Relaxed structures: I-42d CuBS2(110) on R-3m Sr2NBr(10-14)

3 cells of CuBS2(110) on 3 of Sr2NBr(10-14), with [001] along [3-2-1-1]; the film is strained by +4.9% and +1.2% in the plane and −1.9% along its normal. The learned potential PET-MAD placed the film on the substrate, for up to three pairs of terminations. DFT then relaxed up to 6 Å on each side of the interface, with the rest of the substrate held and the rest of the film rigid, and the same atoms of each slab alone.

The interface (33 B, 21 Br, 33 Cu, 21 N, 66 S and 42 Sr atoms), relaxed in r2SCAN+rVV10:
216
Lattice="3.9231 8.5768 0 -7.8461 8.5768 0 0 0 51.84" pbc="T T F"
Br -0.005 2.003 6.774
Sr -1.96 4.688 6.797
Sr 1.963 4.688 6.797
Br -3.928 10.58 6.774
Br -0.005 10.58 6.774
Sr -1.96 13.265 6.797
N -3.926 6.227 7.207
N -0.003 6.227 7.207
Sr -5.888 8.01 7.243
Sr -1.965 8.01 7.243
Sr 1.958 8.01 7.243
N -3.926 14.804 7.207
Sr -3.927 6.427 9.679
Sr -0.004 6.427 9.679
Sr -3.927 15.004 9.679
Br -1.963 3.846 9.856
N -5.888 8.18 9.868
N -1.964 8.18 9.868
N 1.959 8.18 9.868
Br -5.886 12.422 9.856
Br -1.963 12.422 9.856
Sr 0.001 1.31 10.084
Sr -3.922 9.887 10.084
Sr 0.001 9.887 10.084
Sr -5.885 8.246 12.491
Sr -1.962 8.246 12.491
Sr 1.962 8.246 12.491
N 0 1.399 12.749
Br -3.923 5.688 12.749
Br 0 5.688 12.749
N -3.923 9.976 12.749
N 0 9.976 12.749
Br -3.923 14.264 12.749
Sr -1.962 3.128 13.007
Sr -5.885 11.705 13.007
Sr -1.962 11.705 13.007
Sr 0 1.464 15.376
Sr -3.923 10.041 15.376
Sr 0 10.041 15.376
N -1.962 3.193 15.633
Br -5.885 7.482 15.633
Br -1.962 7.482 15.633
Br 1.962 7.482 15.633
N -5.885 11.77 15.633
N -1.961 11.77 15.633
Sr -3.923 4.923 15.892
Sr 0 4.923 15.892
Sr -3.923 13.5 15.892
Sr -1.962 3.259 18.26
Sr -5.885 11.835 18.26
Sr -1.961 11.835 18.26
Br 0 0.7 18.518
N -3.923 4.988 18.518
N 0 4.988 18.518
Br -3.923 9.276 18.518
Br 0 9.276 18.518
N -3.923 13.565 18.518
Sr -5.885 6.717 18.776
Sr -1.962 6.717 18.776
Sr 1.962 6.717 18.776
Sr -3.924 5.083 21.161
Sr -0.019 5.069 21.159
Sr -3.929 13.646 21.175
Br -1.984 2.501 21.411
N -5.897 6.817 21.415
N -1.972 6.79 21.395
N 1.95 6.78 21.399
Br -5.901 11.078 21.418
Br -1.965 11.119 21.457
Sr -0.038 8.543 21.586
Sr 3.887 8.51 21.597
Sr -3.896 8.555 21.59
Sr -5.832 6.928 24.013
Sr 1.827 6.868 24.03
Sr -1.95 6.954 24.07
N 3.868 8.586 24.083
N -0.037 8.706 24.053
N -3.905 8.775 24.064
Br -0.088 4.26 24.25
Br -3.963 4.473 24.278
Br -3.928 12.974 24.335
Sr -5.726 10.389 24.486
Sr 1.751 10.372 24.511
Sr -1.906 10.303 24.679
Cu -0.051 0.094 25.848
S -4.876 8.395 26.958
S 1.583 5.561 27.103
S 0.205 11.211 27.139
S -1.319 6.586 27.611
S -2.685 12.295 27.649
Cu -2.802 8.271 27.706
Cu -4.147 14.031 27.731
S 0.065 0.916 27.787
B 0.584 6.78 27.959
B -0.767 12.434 27.964
B -5.882 9.431 28.091
S -4.069 5.367 28.936
Cu 1.117 4.398 29.031
Cu -5.364 7.428 28.998
S 1.192 8.235 28.975
S -5.329 11.037 28.977
Cu -0.149 10.164 29.078
B -2.087 5.636 29.167
B 3.147 8.534 29.236
B -3.414 11.388 29.21
S -1.143 3.947 29.274
S -2.395 9.708 29.373
S -3.69 15.441 29.388
S -1.753 6.831 30.729
S -0.455 1.142 30.767
S -3.052 12.563 30.753
B -1.402 2.879 30.871
Cu 0.508 7.121 30.864
B -2.699 8.549 30.915
Cu -6.035 9.982 30.882
Cu -0.794 12.861 30.853
B -4.013 14.271 30.913
S 1.88 5.275 31.051
S -4.647 8.146 31.075
S 0.572 11.022 31.073
S -0.737 3.858 32.447
S -2.045 9.576 32.447
S -3.353 15.294 32.447
B 1.202 4.28 32.625
Cu -2.098 5.695 32.64
B -5.337 7.139 32.625
Cu 3.133 8.554 32.64
B -0.106 9.998 32.625
Cu -3.406 11.413 32.64
S -4.369 5.426 32.796
S 0.862 8.285 32.796
S -5.677 11.144 32.796
S 1.515 5.427 34.183
S -5.023 8.286 34.183
S 0.207 11.145 34.183
Cu -1.441 2.84 34.338
Cu -2.749 8.558 34.338
Cu -4.056 14.276 34.338
B 0.547 7.138 34.353
B -5.992 9.997 34.353
B -0.761 12.855 34.353
S -0.084 0.999 34.53
S -1.392 6.717 34.53
S -2.7 12.434 34.53
S -4.006 5.288 35.898
S 1.224 8.146 35.898
S -5.314 11.005 35.898
Cu 1.171 4.266 36.092
B -2.068 5.71 36.077
Cu -5.367 7.125 36.092
B 3.163 8.568 36.077
Cu -0.136 9.984 36.092
B -3.375 11.427 36.077
S -1.1 3.997 36.248
S -2.408 9.715 36.248
S -3.715 15.432 36.248
S -0.446 1.138 37.635
S -1.754 6.856 37.635
S -3.062 12.574 37.635
B -1.415 2.849 37.805
Cu 0.521 7.128 37.79
B -2.722 8.567 37.805
Cu -6.018 9.987 37.79
Cu -0.787 12.846 37.79
B -4.03 14.285 37.805
S 1.877 5.287 37.981
S -4.661 8.146 37.981
S 0.569 11.005 37.981
S -0.737 3.858 39.35
S -2.045 9.576 39.35
S -3.353 15.294 39.35
B 1.202 4.28 39.529
Cu -2.098 5.695 39.544
B -5.337 7.139 39.529
Cu 3.133 8.554 39.544
B -0.106 9.998 39.529
Cu -3.406 11.413 39.544
S -4.369 5.426 39.699
S 0.862 8.285 39.699
S -5.677 11.144 39.699
S 1.523 5.439 41.091
S -5.016 8.299 41.091
S 0.215 11.157 41.091
B 0.54 7.142 41.248
B -5.999 10.001 41.248
B -0.768 12.86 41.248
Cu -1.423 2.821 41.251
Cu -2.731 8.539 41.251
Cu -4.038 14.257 41.251
S -0.086 0.972 41.43
S -1.393 6.69 41.43
S -2.701 12.407 41.43
S -4.011 5.296 42.777
S 1.22 8.155 42.777
S -5.318 11.014 42.777
B -2.074 5.661 42.985
B 3.157 8.52 42.985
B -3.382 11.379 42.985
Cu 1.336 4.387 43.123
Cu -5.203 7.246 43.123
Cu 0.028 10.105 43.123
S -1.028 3.991 43.193
S -2.336 9.709 43.193
S -3.643 15.427 43.193
B -1.733 2.592 44.232
B -3.041 8.31 44.232
B -4.348 14.028 44.232
Cu 0.401 6.805 44.35
Cu -6.138 9.664 44.35
Cu -0.907 12.523 44.35
S -0.573 1.069 44.544
S -1.88 6.787 44.544
S -3.188 12.505 44.544
S 1.939 5.366 45.092
S -4.6 8.225 45.092
S 0.631 11.084 45.092

The strained slab of I-42d CuBS2(110) alone (33 B, 33 Cu and 66 S atoms), relaxed in r2SCAN+rVV10:
132
Lattice="3.9231 8.5768 0 -7.8461 8.5768 0 0 0 32" pbc="T T F"
S 1.513 5.529 6.962
S -5.025 8.388 6.962
S 0.206 11.247 6.962
S -0.075 0.853 7.556
S -1.383 6.571 7.556
S -2.691 12.289 7.557
Cu -1.62 2.541 7.685
Cu -2.928 8.259 7.684
Cu -4.235 13.977 7.685
B 0.537 6.711 7.888
B -6.002 9.57 7.888
B -0.771 12.429 7.888
Cu 1.148 4.476 8.94
S -4.085 5.339 8.891
Cu -5.39 7.335 8.94
S 1.145 8.198 8.891
Cu -0.159 10.194 8.94
S -5.394 11.056 8.891
B -2.125 5.679 9.101
B 3.105 8.537 9.101
B -3.433 11.396 9.101
S -1.108 4.001 9.289
S -2.415 9.719 9.288
S -3.723 15.437 9.289
S -0.474 1.125 10.67
S -1.782 6.843 10.67
S -3.089 12.561 10.67
B -1.416 2.845 10.835
Cu 0.481 7.125 10.799
B -2.724 8.563 10.835
Cu -6.057 9.984 10.799
Cu -0.827 12.843 10.799
B -4.032 14.281 10.835
S 1.863 5.29 10.99
S -4.676 8.149 10.99
S 0.555 11.008 10.99
S -0.755 3.858 12.373
S -2.062 9.576 12.373
S -3.37 15.293 12.373
B 1.184 4.28 12.552
Cu -2.116 5.695 12.567
B -5.355 7.138 12.552
Cu 3.115 8.554 12.567
B -0.124 9.998 12.552
Cu -3.423 11.413 12.567
S -4.387 5.426 12.722
S 0.844 8.285 12.722
S -5.695 11.144 12.722
S 1.497 5.426 14.11
S -5.041 8.285 14.11
S 0.19 11.144 14.11
Cu -1.459 2.84 14.265
B 0.529 7.137 14.279
Cu -2.766 8.557 14.265
B -6.009 9.996 14.279
B -0.778 12.855 14.279
Cu -4.074 14.275 14.265
S -0.102 0.998 14.456
S -1.41 6.716 14.456
S -2.717 12.434 14.456
S -4.024 5.287 15.825
S 1.207 8.146 15.825
S -5.332 11.005 15.825
Cu 1.154 4.265 16.019
B -2.086 5.709 16.004
Cu -5.385 7.124 16.019
B 3.145 8.568 16.004
Cu -0.154 9.983 16.019
B -3.393 11.427 16.004
S -1.118 3.996 16.174
S -2.425 9.714 16.174
S -3.733 15.432 16.174
S -0.464 1.138 17.561
S -1.772 6.856 17.561
S -3.079 12.574 17.561
B -1.432 2.849 17.731
Cu 0.503 7.128 17.717
B -2.74 8.567 17.731
Cu -6.035 9.987 17.717
Cu -0.805 12.846 17.717
B -4.048 14.285 17.731
S 1.859 5.287 17.908
S -4.679 8.146 17.908
S 0.552 11.005 17.908
S -0.755 3.858 19.277
S -2.062 9.576 19.277
S -3.37 15.293 19.277
B 1.184 4.28 19.456
Cu -2.116 5.695 19.471
B -5.355 7.138 19.456
Cu 3.115 8.554 19.471
B -0.124 9.998 19.456
Cu -3.423 11.413 19.471
S -4.387 5.426 19.626
S 0.844 8.285 19.626
S -5.695 11.144 19.626
S 1.505 5.439 21.018
S -5.034 8.298 21.018
S 0.197 11.157 21.018
Cu -1.441 2.821 21.177
B 0.522 7.142 21.175
Cu -2.748 8.539 21.177
B -6.016 10.001 21.175
B -0.786 12.86 21.175
Cu -4.056 14.256 21.177
S -0.103 0.971 21.356
S -1.411 6.689 21.356
S -2.719 12.407 21.356
S -4.028 5.296 22.704
S 1.202 8.155 22.704
S -5.336 11.014 22.704
B -2.092 5.66 22.912
B 3.139 8.519 22.912
B -3.399 11.378 22.912
Cu 1.318 4.387 23.05
Cu -5.221 7.246 23.05
Cu 0.01 10.104 23.05
S -1.046 3.991 23.12
S -2.353 9.709 23.12
S -3.661 15.427 23.12
B -1.751 2.592 24.159
B -3.058 8.31 24.159
B -4.366 14.028 24.159
Cu 0.383 6.805 24.276
Cu -6.155 9.664 24.276
Cu -0.924 12.523 24.276
S -0.59 1.068 24.471
S -1.898 6.786 24.471
S -3.206 12.504 24.471
S 1.921 5.366 25.018
S -4.617 8.225 25.018
S 0.613 11.084 25.018
